Relaxed surfaces of ThTi2O6 (C2/m)

Miller indices refer to the conventional cell with roughly a = 9.8 Å, b = 3.8 Å, c = 7.0 Å, beta = 118.8°. A slab's termination, or an adsorbate's site, needn't be the most stable one. Unless it was free, the lattice is the bulk crystal's, which may come from another functional.

A (10-1) slab (18 O, 3 Th and 6 Ti atoms), relaxed in r2SCAN:
27
Lattice="3.8227 0 0 0 8.9028 0 0 0 24.6773" pbc="T T F"
O 0 1.313 7.807
O 1.911 7.913 8.145
O 0 4.202 8.526
Ti 0 8.464 8.546
Th 1.911 5.529 9.089
Ti 0 2.429 9.219
O 0 6.714 9.467
O 1.911 2.725 9.684
O 0 0.465 10.088
O 1.911 5.002 11.25
O 0 2.796 11.371
Ti 1.911 3.021 11.732
O 1.911 7.577 12.121
Th 0 0 12.339
O 1.911 1.326 12.556
Ti 1.911 5.882 12.945
O 0 6.107 13.306
O 1.911 3.9 13.427
O 0 8.438 14.589
O 1.911 6.178 14.994
O 0 2.188 15.21
Ti 0 6.473 15.458
Th 1.911 3.374 15.588
Ti 0 0.439 16.131
O 0 4.701 16.152
O 1.911 0.989 16.533
O 0 7.59 16.87

A (10-1) slab with OH added as an adsorbate (1 H, 37 O, 6 Th and 12 Ti atoms, net moment 1 μB), relaxed in r2SCAN with the first 28 atoms held:
56
Lattice="7.6454 0 0 0 8.9028 0 0 0 24.6773" pbc="T T F"
O 0 1.313 6.557
O 3.823 1.313 6.557
O 1.911 7.913 6.895
O 5.734 7.913 6.895
O 0 4.202 7.276
O 3.823 4.202 7.276
Ti 0 8.464 7.296
Ti 3.823 8.464 7.296
Th 1.911 5.529 7.839
Th 5.734 5.529 7.839
Ti 0 2.429 7.969
Ti 3.823 2.429 7.969
O 0 6.714 8.217
O 3.823 6.714 8.217
O 1.911 2.725 8.434
O 5.734 2.725 8.434
O 0 0.465 8.838
O 3.823 0.465 8.838
O 1.911 5.002 10
O 5.734 5.002 10
O 0 2.796 10.121
O 3.823 2.796 10.121
Ti 1.911 3.021 10.482
Ti 5.734 3.021 10.482
O 1.911 7.577 10.871
O 5.734 7.577 10.871
Th 0 0 11.089
Th 3.823 0 11.089
O 1.918 1.328 11.32
O 5.729 1.321 11.281
Ti 1.913 5.877 11.695
Ti 5.736 5.881 11.687
O 7.641 6.103 12.047
O 3.822 6.1 12.057
O 1.916 3.905 12.186
O 5.712 3.896 12.171
O 4.06 8.411 13.316
O 7.6 8.427 13.345
O 1.912 6.263 13.723
O 5.739 6.111 13.752
O 7.598 2.166 13.854
O 3.854 2.166 14.034
Ti 3.81 6.44 14.194
Ti 0 6.505 14.179
Th 5.755 3.43 14.333
Th 1.866 3.303 14.352
Ti 4.01 0.387 14.848
O 0.035 4.705 14.847
Ti 7.594 0.447 14.923
O 3.784 4.691 14.887
O 1.954 0.795 15.065
O 5.749 0.951 15.332
O 3.818 7.568 15.609
O 7.609 7.598 15.626
O 0.697 1.924 16.387
H 1.079 1.536 17.183

A (10-1) slab with OH added as an adsorbate (1 H, 37 O, 6 Th and 12 Ti atoms, net moment 1 μB), relaxed in r2SCAN with the first 28 atoms held:
56
Lattice="7.6454 0 0 0 8.9028 0 0 0 24.6773" pbc="T T F"
O 0 1.313 6.557
O 3.823 1.313 6.557
O 1.911 7.913 6.895
O 5.734 7.913 6.895
O 0 4.202 7.276
O 3.823 4.202 7.276
Ti 0 8.464 7.296
Ti 3.823 8.464 7.296
Th 1.911 5.529 7.839
Th 5.734 5.529 7.839
Ti 0 2.429 7.969
Ti 3.823 2.429 7.969
O 0 6.714 8.217
O 3.823 6.714 8.217
O 1.911 2.725 8.434
O 5.734 2.725 8.434
O 0 0.465 8.838
O 3.823 0.465 8.838
O 1.911 5.002 10
O 5.734 5.002 10
O 0 2.796 10.121
O 3.823 2.796 10.121
Ti 1.911 3.021 10.482
Ti 5.734 3.021 10.482
O 1.911 7.577 10.871
O 5.734 7.577 10.871
Th 0 0 11.089
Th 3.823 0 11.089
O 5.734 1.312 11.278
O 1.911 1.351 11.378
Ti 5.733 5.833 11.689
Ti 1.91 5.899 11.689
O 3.834 6.125 12.041
O 7.634 6.125 12.041
O 1.911 3.906 12.201
O 5.734 3.905 12.175
O 0.049 8.483 13.347
O 3.773 8.483 13.347
O 1.911 6.416 13.63
O 5.734 6.131 13.796
Ti 0.042 6.5 14.139
Ti 3.782 6.5 14.139
O 3.98 2.163 14.318
O 7.488 2.163 14.319
Th 1.912 3.245 14.328
Th 5.734 3.684 14.602
O 0.212 4.769 14.789
O 3.611 4.77 14.789
Ti 0.073 0.361 14.945
Ti 3.75 0.361 14.945
O 1.912 0.888 15.289
O 5.734 0.534 15.434
O 3.843 7.531 15.638
O 7.626 7.531 15.638
O 5.734 3.434 16.736
H 5.735 3.456 17.691

A (10-1) slab with OH added as an adsorbate (1 H, 37 O, 6 Th and 12 Ti atoms, net moment 1 μB), relaxed in r2SCAN with the first 28 atoms held:
56
Lattice="7.6454 0 0 0 8.9028 0 0 0 24.6773" pbc="T T F"
O 0 1.313 6.557
O 3.823 1.313 6.557
O 1.911 7.913 6.895
O 5.734 7.913 6.895
O 0 4.202 7.276
O 3.823 4.202 7.276
Ti 0 8.464 7.296
Ti 3.823 8.464 7.296
Th 1.911 5.529 7.839
Th 5.734 5.529 7.839
Ti 0 2.429 7.969
Ti 3.823 2.429 7.969
O 0 6.714 8.217
O 3.823 6.714 8.217
O 1.911 2.725 8.434
O 5.734 2.725 8.434
O 0 0.465 8.838
O 3.823 0.465 8.838
O 1.911 5.002 10
O 5.734 5.002 10
O 0 2.796 10.121
O 3.823 2.796 10.121
Ti 1.911 3.021 10.482
Ti 5.734 3.021 10.482
O 1.911 7.577 10.871
O 5.734 7.577 10.871
Th 0 0 11.089
Th 3.823 0 11.089
O 5.728 1.291 11.072
O 1.914 1.309 11.263
Ti 1.88 5.87 11.673
Ti 5.758 5.879 11.653
O 3.824 6.151 12.059
O 7.637 6.187 12.052
O 1.852 3.902 12.158
O 5.831 3.892 12.159
O 5.815 0.047 13.364
O 0.677 8.447 13.372
O 3.216 8.44 13.462
H 1.667 8.485 13.526
O 3.908 2.274 13.612
O 1.914 6.036 13.726
O 5.731 6.049 13.694
O 7.643 2.148 14.131
Ti 3.796 6.415 14.055
Ti 7.63 6.467 14.161
Th 1.937 3.398 14.37
Th 5.77 3.534 14.37
Ti 6.915 0.409 14.612
Ti 3.907 0.815 14.8
O 0.031 4.76 14.945
O 3.825 4.76 14.943
O 3.924 7.732 15.342
O 7.244 7.616 15.457
O 5.539 1.433 15.578
O 2.524 1.556 15.614

A (10-1) slab (36 O, 6 Th and 12 Ti atoms), relaxed in HSE06+D4 with the first 28 atoms held:
54
Lattice="7.6454 0 0 0 8.9028 0 0 0 24.6773" pbc="T T F"
O 0 1.313 6.557
O 3.823 1.313 6.557
O 1.911 7.913 6.895
O 5.734 7.913 6.895
O 0 4.202 7.276
O 3.823 4.202 7.276
Ti 0 8.464 7.296
Ti 3.823 8.464 7.296
Th 1.911 5.529 7.839
Th 5.734 5.529 7.839
Ti 0 2.429 7.969
Ti 3.823 2.429 7.969
O 0 6.714 8.217
O 3.823 6.714 8.217
O 1.911 2.725 8.434
O 5.734 2.725 8.434
O 0 0.465 8.838
O 3.823 0.465 8.838
O 1.911 5.002 10
O 5.734 5.002 10
O 0 2.796 10.121
O 3.823 2.796 10.121
Ti 1.911 3.021 10.482
Ti 5.734 3.021 10.482
O 1.911 7.577 10.871
O 5.734 7.577 10.871
Th 0 0 11.089
Th 3.823 0 11.089
O 1.911 1.328 11.286
O 5.734 1.328 11.286
Ti 1.911 5.89 11.67
Ti 5.734 5.89 11.67
O 0 6.1 12.027
O 3.823 6.1 12.027
O 1.911 3.899 12.154
O 5.734 3.899 12.154
O 0 8.431 13.303
O 3.823 8.431 13.303
O 1.911 6.185 13.69
O 5.734 6.185 13.69
O 0 2.166 13.938
O 3.823 2.166 13.938
Ti 0 6.451 14.147
Ti 3.823 6.451 14.147
Th 1.911 3.344 14.283
Th 5.734 3.344 14.283
Ti 0 0.413 14.837
Ti 3.823 0.413 14.837
O 0 4.687 14.819
O 3.823 4.687 14.819
O 1.911 0.962 15.221
O 5.734 0.962 15.221
O 0 7.568 15.55
O 3.823 7.568 15.55

A (10-1) slab with OH added as an adsorbate (1 H, 37 O, 6 Th and 12 Ti atoms, net moment 1 μB), relaxed in HSE06+D4 with the first 28 atoms held:
56
Lattice="7.6454 0 0 0 8.9028 0 0 0 24.6773" pbc="T T F"
O 0 1.313 6.557
O 3.823 1.313 6.557
O 1.911 7.913 6.895
O 5.734 7.913 6.895
O 0 4.202 7.276
O 3.823 4.202 7.276
Ti 0 8.464 7.296
Ti 3.823 8.464 7.296
Th 1.911 5.529 7.839
Th 5.734 5.529 7.839
Ti 0 2.429 7.969
Ti 3.823 2.429 7.969
O 0 6.714 8.217
O 3.823 6.714 8.217
O 1.911 2.725 8.434
O 5.734 2.725 8.434
O 0 0.465 8.838
O 3.823 0.465 8.838
O 1.911 5.002 10
O 5.734 5.002 10
O 0 2.796 10.121
O 3.823 2.796 10.121
Ti 1.911 3.021 10.482
Ti 5.734 3.021 10.482
O 1.911 7.577 10.871
O 5.734 7.577 10.871
Th 0 0 11.089
Th 3.823 0 11.089
O 5.734 1.311 11.256
O 1.911 1.352 11.361
Ti 5.733 5.844 11.663
Ti 1.91 5.909 11.661
O 3.834 6.12 12.01
O 7.634 6.12 12.009
O 5.734 3.901 12.147
O 1.911 3.9 12.177
O 0.043 8.474 13.313
O 3.779 8.474 13.313
O 1.911 6.417 13.582
O 5.734 6.117 13.744
Ti 0.047 6.477 14.084
Ti 3.777 6.477 14.084
O 3.981 2.133 14.311
O 7.488 2.133 14.312
Th 1.912 3.213 14.274
Th 5.734 3.672 14.533
O 0.214 4.75 14.7
O 3.609 4.75 14.7
Ti 0.086 0.333 14.903
Ti 3.737 0.333 14.903
O 1.912 0.855 15.226
O 5.734 0.487 15.409
O 3.828 7.507 15.57
O 7.641 7.507 15.57
O 5.734 3.452 16.66
H 5.735 3.463 17.613

A (10-1) slab with OH added as an adsorbate (1 H, 37 O, 6 Th and 12 Ti atoms, net moment 1 μB), relaxed in HSE06+D4 with the first 28 atoms held:
56
Lattice="7.6454 0 0 0 8.9028 0 0 0 24.6773" pbc="T T F"
O 0 1.313 6.557
O 3.823 1.313 6.557
O 1.911 7.913 6.895
O 5.734 7.913 6.895
O 0 4.202 7.276
O 3.823 4.202 7.276
Ti 0 8.464 7.296
Ti 3.823 8.464 7.296
Th 1.911 5.529 7.839
Th 5.734 5.529 7.839
Ti 0 2.429 7.969
Ti 3.823 2.429 7.969
O 0 6.714 8.217
O 3.823 6.714 8.217
O 1.911 2.725 8.434
O 5.734 2.725 8.434
O 0 0.465 8.838
O 3.823 0.465 8.838
O 1.911 5.002 10
O 5.734 5.002 10
O 0 2.796 10.121
O 3.823 2.796 10.121
Ti 1.911 3.021 10.482
Ti 5.734 3.021 10.482
O 1.911 7.577 10.871
O 5.734 7.577 10.871
Th 0 0 11.089
Th 3.823 0 11.089
O 1.919 1.332 11.311
O 5.728 1.322 11.254
Ti 1.911 5.886 11.669
Ti 5.736 5.89 11.66
O 3.823 6.098 12.031
O 7.641 6.091 12.015
O 5.706 3.894 12.147
O 1.92 3.905 12.164
O 4.096 8.412 13.279
O 7.568 8.41 13.305
O 5.741 6.09 13.708
O 1.911 6.291 13.662
O 7.581 2.146 13.824
O 3.868 2.15 14.047
Ti 3.809 6.421 14.132
Ti 0.009 6.486 14.121
Th 1.862 3.256 14.293
Th 5.757 3.433 14.281
Ti 4.039 0.361 14.809
O 0.051 4.692 14.772
O 3.768 4.688 14.803
Ti 7.586 0.42 14.875
O 1.945 0.762 14.967
O 5.761 0.908 15.292
O 3.816 7.549 15.539
O 7.623 7.575 15.557
O 0.741 1.864 16.317
H 1.134 1.473 17.103
